Relaxed structures from a DFT study of CO2 adsorbed on hydroxylated α-Al2O3(0001), with 15.3 bridging OH per nm²

They can include metastable forms and reference structures, such as a clean host or a free molecule. Learned potentials proposed many of the starting structures, and made any amorphous part.

A slab (Al49CH21O86), relaxed in r2SCAN+rVV10 with the first 35 atoms held:
157
Lattice="12.5758 0 0 -6.2879 10.891 0 0 0 24" pbc="T T F"
Al 0.001 0 5
Al 8.085 1.556 5
Al 3.594 3.112 5
Al -0.897 4.668 5
Al 7.187 6.224 5
Al 2.696 7.78 5
Al -1.796 9.335 5
O 11.002 0.59 5.137
O 1.299 1.069 5.137
O 3.871 1.453 5.137
O 6.511 2.146 5.137
O 9.383 2.625 5.137
O -0.621 3.009 5.137
O 2.019 3.702 5.137
O 4.892 4.181 5.137
O 7.464 4.565 5.137
O -2.472 5.258 5.137
O 0.401 5.737 5.137
O 2.972 6.121 5.137
O 5.612 6.814 5.137
O -4.091 7.293 5.137
O -1.519 7.677 5.137
O 1.121 8.369 5.137
O 3.994 8.848 5.137
O 6.565 9.233 5.137
O -3.37 9.925 5.137
O -0.498 10.404 5.137
O 2.074 10.789 5.137
Al 5.391 1.038 6.002
Al 0.899 2.594 6.002
Al 8.984 4.149 6.002
Al 4.492 5.705 6.002
Al 0.001 7.261 6.002
Al -4.49 8.817 6.002
Al 3.594 10.373 6.002
Al 2.695 0.519 6.281
Al 10.78 2.075 6.281
Al 6.289 3.631 6.281
Al 1.797 5.187 6.281
Al -2.694 6.742 6.281
Al 5.39 8.298 6.281
Al 0.899 9.854 6.28
O 4.274 0.065 7.281
O 6.788 0.559 7.278
O 9.597 0.933 7.279
O -0.216 1.622 7.28
O 2.298 2.115 7.278
O 5.106 2.489 7.28
O 7.868 3.177 7.281
O 10.382 3.671 7.278
O 0.615 4.045 7.278
O 3.377 4.733 7.28
O 5.891 5.227 7.279
O 8.699 5.601 7.279
O -1.114 6.289 7.28
O 1.399 6.782 7.278
O 4.208 7.156 7.279
O 6.97 7.845 7.281
O -3.093 8.339 7.279
O -0.283 8.712 7.278
O 2.479 9.4 7.28
O 4.992 9.894 7.278
O -4.774 10.268 7.279
Al 0.001 -0.001 8.149
Al -1.795 9.334 8.149
Al 8.086 1.554 8.152
Al 3.594 3.111 8.152
Al -0.897 4.666 8.151
Al 7.188 6.222 8.152
Al 2.697 7.778 8.151
Al 5.387 1.038 8.611
Al 0.896 2.595 8.611
Al 8.98 4.15 8.612
Al 4.489 5.706 8.612
Al -0.001 7.261 8.611
Al -4.494 8.818 8.612
Al 3.59 10.373 8.611
O 8.359 0.121 9.464
O 11.185 0.478 9.466
O 1.112 0.964 9.463
O 3.868 1.675 9.467
O 6.693 2.033 9.47
O 9.196 2.52 9.466
O -0.623 3.233 9.463
O 2.204 3.591 9.466
O 4.706 4.076 9.467
O 7.463 4.789 9.465
O -2.289 5.146 9.468
O 0.214 5.632 9.465
O 2.971 6.343 9.464
O 5.797 6.701 9.469
O 8.299 7.19 9.468
O -1.523 7.899 9.459
O 1.306 8.257 9.466
O 3.808 8.743 9.465
O 6.564 9.456 9.464
O -3.189 9.812 9.475
O -0.684 10.299 9.464
Al 2.692 0.518 10.391
Al 10.78 2.073 10.386
Al 6.29 3.63 10.388
Al 1.798 5.185 10.387
Al -2.694 6.741 10.385
Al 5.391 8.297 10.388
Al 0.901 9.851 10.389
Al 12.553 0.019 10.718
Al 8.062 1.575 10.725
Al 3.571 3.131 10.723
Al -0.921 4.687 10.722
Al 7.165 6.245 10.723
Al 2.673 7.799 10.722
Al -1.813 9.35 10.715
O 6.936 0.442 11.611
H 4.834 0.608 11.626
O 9.604 1.099 11.567
O -0.423 1.542 11.625
O 2.44 2.002 11.601
H 0.329 2.158 11.643
O 5.112 2.655 11.572
O 7.662 3.097 11.629
O -2.046 3.555 11.609
O 0.62 4.212 11.568
O 3.17 4.652 11.63
O 6.042 5.111 11.612
O 8.707 5.771 11.57
O -1.319 6.21 11.626
O 1.547 6.667 11.608
H -0.562 6.821 11.643
O 4.214 7.321 11.568
O 6.763 7.766 11.631
O -2.928 8.224 11.627
O -0.272 8.877 11.557
O 2.275 9.321 11.627
O 5.14 9.779 11.608
H 3.029 9.934 11.648
O -4.774 10.444 11.581
O -2.205 10.879 11.624
H 8.417 3.71 11.651
H 3.921 5.268 11.652
H 7.512 8.384 11.661
H 7.325 0.147 12.438
H -1.653 3.271 12.437
H 6.441 4.825 12.437
H 1.936 6.386 12.439
H -2.486 7.909 12.421
H 5.535 9.499 12.437
H 9.775 1.351 12.474
H 2.771 1.745 12.464
H 5.273 2.928 12.474
H 0.786 4.469 12.474
H 8.871 6.041 12.473
H 4.381 7.581 12.473
H -0.127 9.106 12.475
H -4.661 10.771 12.475
O -1.652 9.604 14.234
C -2.531 10.36 14.196
O 2.865 0.212 14.263

A slab (Al49CH21O86), relaxed in r2SCAN+rVV10 with the first 35 atoms held:
157
Lattice="12.5758 0 0 -6.2879 10.891 0 0 0 24" pbc="T T F"
Al 0.001 0 5
Al 8.085 1.556 5
Al 3.594 3.112 5
Al -0.897 4.668 5
Al 7.187 6.224 5
Al 2.696 7.78 5
Al -1.796 9.335 5
O 11.002 0.59 5.137
O 1.299 1.069 5.137
O 3.871 1.453 5.137
O 6.511 2.146 5.137
O 9.383 2.625 5.137
O -0.621 3.009 5.137
O 2.019 3.702 5.137
O 4.892 4.181 5.137
O 7.464 4.565 5.137
O -2.472 5.258 5.137
O 0.401 5.737 5.137
O 2.972 6.121 5.137
O 5.612 6.814 5.137
O -4.091 7.293 5.137
O -1.519 7.677 5.137
O 1.121 8.369 5.137
O 3.994 8.848 5.137
O 6.565 9.233 5.137
O -3.37 9.925 5.137
O -0.498 10.404 5.137
O 2.074 10.789 5.137
Al 5.391 1.038 6.002
Al 0.899 2.594 6.002
Al 8.984 4.149 6.002
Al 4.492 5.705 6.002
Al 0.001 7.261 6.002
Al -4.49 8.817 6.002
Al 3.594 10.373 6.002
Al 2.696 0.519 6.281
Al 10.78 2.075 6.281
Al 6.289 3.631 6.281
Al 1.797 5.187 6.281
Al -2.694 6.743 6.281
Al 5.391 8.299 6.281
Al 0.899 9.854 6.28
O 4.275 0.066 7.28
O 6.789 0.559 7.278
O 9.597 0.933 7.28
O -0.217 1.621 7.281
O 2.297 2.115 7.278
O 5.106 2.489 7.278
O 7.869 3.177 7.28
O 10.382 3.671 7.279
O 0.615 4.045 7.279
O 3.377 4.733 7.28
O 5.891 5.227 7.277
O 8.7 5.6 7.279
O -1.114 6.289 7.281
O 1.399 6.783 7.279
O 4.208 7.156 7.278
O 6.97 7.845 7.28
O -3.092 8.338 7.278
O -0.283 8.712 7.279
O 2.478 9.4 7.281
O 4.992 9.895 7.278
O -4.775 10.268 7.279
Al 2.697 7.778 8.149
Al -1.795 9.335 8.15
Al 8.085 1.555 8.152
Al 3.595 3.11 8.151
Al -0.897 4.667 8.152
Al 7.188 6.222 8.151
Al -6.287 10.889 8.152
Al 5.388 1.039 8.611
Al 0.896 2.594 8.612
Al 8.981 4.15 8.612
Al 4.49 5.705 8.611
Al -0.003 7.263 8.612
Al -4.494 8.817 8.611
Al 3.59 10.374 8.611
O 8.36 0.12 9.466
O 11.185 0.477 9.47
O 1.111 0.964 9.466
O 3.868 1.677 9.463
O 6.695 2.035 9.466
O 9.197 2.52 9.467
O -0.622 3.233 9.465
O 2.202 3.59 9.468
O 4.705 4.076 9.465
O 7.462 4.788 9.464
O -2.288 5.146 9.469
O 0.215 5.634 9.468
O 2.968 6.343 9.46
O 5.798 6.701 9.466
O 8.299 7.188 9.466
O -1.52 7.9 9.465
O 1.302 8.257 9.475
O 3.807 8.743 9.463
O 6.563 9.456 9.464
O -3.187 9.813 9.466
O -0.685 10.299 9.463
Al 2.696 0.517 10.386
Al 10.782 2.074 10.388
Al 6.289 3.629 10.387
Al 1.798 5.186 10.386
Al -2.694 6.741 10.388
Al 5.393 8.296 10.388
Al 0.895 9.854 10.391
Al 12.554 0.019 10.724
Al 8.063 1.576 10.723
Al 3.571 3.132 10.722
Al -0.919 4.689 10.724
Al 7.165 6.244 10.722
Al 2.679 7.794 10.715
Al -1.819 9.355 10.718
O 6.931 0.447 11.6
H 4.821 0.602 11.642
O 9.603 1.099 11.572
O -0.422 1.542 11.629
O 2.446 2 11.609
O 5.112 2.656 11.567
O 7.661 3.096 11.629
O -2.043 3.555 11.612
O 0.623 4.216 11.57
O 3.173 4.655 11.626
O 6.039 5.111 11.607
H 3.93 5.266 11.643
O 8.706 5.766 11.568
O -1.321 6.21 11.631
O 1.564 6.669 11.628
O 4.22 7.321 11.557
O 6.766 7.765 11.627
O -2.944 8.223 11.608
H 7.52 8.379 11.648
O -0.282 8.889 11.582
O 2.287 9.324 11.622
O 5.14 9.778 11.611
H 3.039 9.944 11.622
O -4.768 10.434 11.567
O -2.219 10.877 11.625
H 0.333 2.154 11.651
H 8.413 3.713 11.652
H -0.572 6.828 11.661
H 2.839 1.715 12.437
H -1.643 3.27 12.437
H 6.428 4.83 12.439
H 2.004 6.355 12.422
H -2.549 7.943 12.437
H 5.528 9.483 12.438
H 7.259 0.192 12.465
H 9.763 1.374 12.474
H 5.278 2.913 12.473
H 0.787 4.484 12.473
H 8.873 6.025 12.473
H 4.365 7.552 12.474
H -0.168 9.216 12.476
H -4.597 10.685 12.474
O 2.882 8.104 14.237
C 2.001 8.857 14.196
O 1.108 9.6 14.263

A slab (Al49CH21O86), relaxed in r2SCAN+rVV10 with the first 35 atoms held:
157
Lattice="12.5758 0 0 -6.2879 10.891 0 0 0 24" pbc="T T F"
Al 0.001 0 5
Al 8.085 1.556 5
Al 3.594 3.112 5
Al -0.897 4.668 5
Al 7.187 6.224 5
Al 2.696 7.78 5
Al -1.796 9.335 5
O 11.002 0.59 5.137
O 1.299 1.069 5.137
O 3.871 1.453 5.137
O 6.511 2.146 5.137
O 9.383 2.625 5.137
O -0.621 3.009 5.137
O 2.019 3.702 5.137
O 4.892 4.181 5.137
O 7.464 4.565 5.137
O -2.472 5.258 5.137
O 0.401 5.737 5.137
O 2.972 6.121 5.137
O 5.612 6.814 5.137
O -4.091 7.293 5.137
O -1.519 7.677 5.137
O 1.121 8.369 5.137
O 3.994 8.848 5.137
O 6.565 9.233 5.137
O -3.37 9.925 5.137
O -0.498 10.404 5.137
O 2.074 10.789 5.137
Al 5.391 1.038 6.002
Al 0.899 2.594 6.002
Al 8.984 4.149 6.002
Al 4.492 5.705 6.002
Al 0.001 7.261 6.002
Al -4.49 8.817 6.002
Al 3.594 10.373 6.002
Al 2.696 0.519 6.281
Al 10.78 2.075 6.281
Al 6.289 3.631 6.281
Al 1.798 5.187 6.281
Al -2.694 6.743 6.281
Al 5.39 8.299 6.281
Al 0.899 9.854 6.281
O 4.276 0.066 7.28
O 6.789 0.559 7.279
O 9.598 0.934 7.279
O -0.216 1.621 7.28
O 2.298 2.115 7.278
O 5.107 2.489 7.279
O 7.869 3.177 7.281
O 10.382 3.672 7.278
O 0.615 4.045 7.278
O 3.377 4.733 7.28
O 5.891 5.227 7.278
O 8.7 5.6 7.279
O -1.115 6.289 7.281
O 1.399 6.783 7.278
O 4.208 7.156 7.279
O 6.97 7.845 7.28
O -3.092 8.339 7.278
O -0.284 8.712 7.28
O 2.478 9.401 7.281
O 4.992 9.895 7.278
O -4.775 10.268 7.278
Al -0.896 4.667 8.148
Al 8.086 1.555 8.151
Al 3.595 3.11 8.151
Al 7.187 6.223 8.15
Al 2.696 7.778 8.152
Al -1.796 9.335 8.151
Al -6.286 10.89 8.15
Al 5.388 1.038 8.612
Al 0.897 2.594 8.61
Al 8.98 4.151 8.612
Al 4.489 5.706 8.612
Al -0.002 7.262 8.61
Al -4.493 8.818 8.611
Al 3.591 10.373 8.612
O 8.361 0.122 9.464
O 11.185 0.479 9.468
O 1.112 0.965 9.465
O 3.869 1.676 9.463
O 6.696 2.034 9.469
O 9.198 2.523 9.468
O -0.624 3.232 9.46
O 2.204 3.589 9.466
O 4.707 4.076 9.465
O 7.463 4.789 9.465
O -2.29 5.145 9.475
O 0.215 5.631 9.462
O 2.97 6.344 9.463
O 5.796 6.701 9.466
O 8.298 7.187 9.463
O -1.521 7.9 9.466
O 1.304 8.257 9.47
O 3.806 8.743 9.466
O 6.563 9.457 9.463
O -3.186 9.815 9.465
O -0.683 10.3 9.467
Al 2.696 0.518 10.387
Al 10.78 2.074 10.385
Al 6.289 3.63 10.388
Al 1.8 5.184 10.389
Al -2.697 6.743 10.39
Al 5.391 8.296 10.387
Al 0.901 9.853 10.387
Al 12.553 0.02 10.721
Al 8.063 1.578 10.723
Al 3.572 3.132 10.722
Al -0.913 4.683 10.714
Al 7.165 6.243 10.72
Al 2.673 7.798 10.725
Al -1.818 9.356 10.723
O 6.94 0.443 11.612
O 9.605 1.105 11.57
O -0.421 1.544 11.626
O 2.446 2 11.607
H 0.336 2.155 11.645
O 5.113 2.654 11.568
O 7.662 3.098 11.63
O -2.029 3.559 11.629
O 0.626 4.211 11.56
O 3.173 4.654 11.626
O 6.04 5.112 11.61
H 3.926 5.268 11.648
O 8.704 5.777 11.581
O -1.303 6.215 11.617
O 1.545 6.666 11.608
H -0.551 6.834 11.612
O 4.215 7.322 11.567
O 6.764 7.766 11.625
O -2.954 8.227 11.595
H 7.516 8.381 11.643
O -0.278 8.879 11.573
O 2.273 9.32 11.629
O 5.14 9.779 11.608
O -4.77 10.436 11.568
O -2.22 10.876 11.629
H 4.819 0.602 11.651
H 8.412 3.716 11.66
H 3.028 9.933 11.651
H 7.342 0.158 12.436
H 2.833 1.721 12.44
H -1.588 3.239 12.421
H 6.436 4.831 12.438
H 1.922 6.376 12.442
H 5.533 9.494 12.437
H 9.768 1.372 12.474
H 5.28 2.913 12.474
H 0.769 4.455 12.475
H 8.829 6.089 12.478
H 4.386 7.569 12.474
H -2.639 7.977 12.466
H -0.118 9.158 12.474
H -4.604 10.694 12.474
C -1.463 5.916 14.203
O -0.509 5.259 14.262
O -2.425 6.569 14.258

A slab (Al49CH21O86), relaxed in r2SCAN+rVV10 with the first 35 atoms held:
157
Lattice="12.5758 0 0 -6.2879 10.891 0 0 0 24" pbc="T T F"
Al 0.001 0 5
Al 8.085 1.556 5
Al 3.594 3.112 5
Al -0.897 4.668 5
Al 7.187 6.224 5
Al 2.696 7.78 5
Al -1.796 9.335 5
O 11.002 0.59 5.137
O 1.299 1.069 5.137
O 3.871 1.453 5.137
O 6.511 2.146 5.137
O 9.383 2.625 5.137
O -0.621 3.009 5.137
O 2.019 3.702 5.137
O 4.892 4.181 5.137
O 7.464 4.565 5.137
O -2.472 5.258 5.137
O 0.401 5.737 5.137
O 2.972 6.121 5.137
O 5.612 6.814 5.137
O -4.091 7.293 5.137
O -1.519 7.677 5.137
O 1.121 8.369 5.137
O 3.994 8.848 5.137
O 6.565 9.233 5.137
O -3.37 9.925 5.137
O -0.498 10.404 5.137
O 2.074 10.789 5.137
Al 5.391 1.038 6.002
Al 0.899 2.594 6.002
Al 8.984 4.149 6.002
Al 4.492 5.705 6.002
Al 0.001 7.261 6.002
Al -4.49 8.817 6.002
Al 3.594 10.373 6.002
Al 2.695 0.52 6.281
Al 10.78 2.075 6.281
Al 6.289 3.631 6.281
Al 1.797 5.187 6.281
Al -2.694 6.742 6.281
Al 5.39 8.299 6.281
Al 0.899 9.854 6.281
O 4.274 0.066 7.281
O 6.788 0.559 7.278
O 9.597 0.933 7.279
O -0.216 1.622 7.28
O 2.298 2.115 7.278
O 5.106 2.489 7.28
O 7.868 3.177 7.281
O 10.382 3.671 7.278
O 0.615 4.045 7.278
O 3.378 4.733 7.28
O 5.891 5.227 7.279
O 8.699 5.601 7.279
O -1.114 6.289 7.28
O 1.399 6.782 7.278
O 4.208 7.156 7.279
O 6.971 7.845 7.281
O -3.092 8.339 7.279
O -0.283 8.712 7.278
O 2.479 9.401 7.28
O 4.993 9.894 7.278
O -4.774 10.268 7.279
Al 0.001 0 8.15
Al -1.795 9.334 8.149
Al 8.086 1.554 8.152
Al 3.594 3.111 8.152
Al -0.897 4.666 8.151
Al 7.188 6.222 8.152
Al 2.697 7.778 8.151
Al 5.387 1.039 8.611
Al 0.896 2.595 8.611
Al 8.98 4.15 8.612
Al 4.49 5.706 8.612
Al -0.001 7.261 8.611
Al -4.494 8.818 8.612
Al 3.59 10.373 8.611
O 8.36 0.121 9.464
O 11.185 0.478 9.466
O 1.112 0.964 9.463
O 3.868 1.675 9.467
O 6.693 2.033 9.47
O 9.196 2.52 9.466
O -0.623 3.233 9.463
O 2.204 3.591 9.466
O 4.706 4.076 9.467
O 7.463 4.789 9.465
O -2.289 5.146 9.468
O 0.214 5.632 9.465
O 2.971 6.344 9.464
O 5.797 6.701 9.469
O 8.299 7.19 9.469
O -1.523 7.899 9.46
O 1.306 8.257 9.466
O 3.808 8.743 9.466
O 6.564 9.456 9.465
O -3.189 9.812 9.476
O -0.684 10.299 9.464
Al 2.692 0.518 10.392
Al 10.78 2.073 10.386
Al 6.29 3.63 10.388
Al 1.798 5.185 10.387
Al -2.694 6.741 10.386
Al 5.391 8.297 10.389
Al 0.901 9.851 10.388
Al 12.553 0.019 10.718
Al 8.062 1.575 10.725
Al 3.571 3.131 10.723
Al -0.921 4.687 10.721
Al 7.165 6.245 10.724
Al 2.673 7.799 10.722
Al -1.812 9.35 10.715
O 6.937 0.442 11.612
H 4.835 0.608 11.623
O 9.605 1.099 11.567
O -0.423 1.542 11.625
O 2.439 2.002 11.6
H 0.329 2.159 11.643
O 5.112 2.655 11.572
O 7.662 3.097 11.629
O -2.046 3.555 11.609
O 0.62 4.212 11.568
O 3.17 4.652 11.629
O 6.042 5.111 11.612
O 8.707 5.772 11.57
O -1.318 6.21 11.626
O 1.548 6.667 11.608
H -0.562 6.822 11.644
O 4.214 7.322 11.568
O 6.763 7.766 11.631
O -2.928 8.225 11.628
O -0.271 8.877 11.558
O 2.275 9.321 11.627
O 5.141 9.779 11.609
H 3.029 9.935 11.648
O -4.773 10.446 11.583
O -2.204 10.88 11.623
H 8.417 3.71 11.651
H 3.921 5.269 11.652
H 7.513 8.384 11.661
H 7.326 0.146 12.438
H -1.652 3.27 12.437
H 6.442 4.826 12.437
H 1.937 6.386 12.439
H -2.488 7.912 12.423
H 5.535 9.499 12.438
H 9.775 1.35 12.474
H 2.767 1.75 12.466
H 5.272 2.929 12.474
H 0.784 4.472 12.474
H 8.872 6.04 12.474
H 4.381 7.582 12.474
H -0.127 9.109 12.474
H -4.661 10.776 12.475
O -1.623 9.643 14.235
C -2.498 10.404 14.195
O 2.903 0.262 14.263
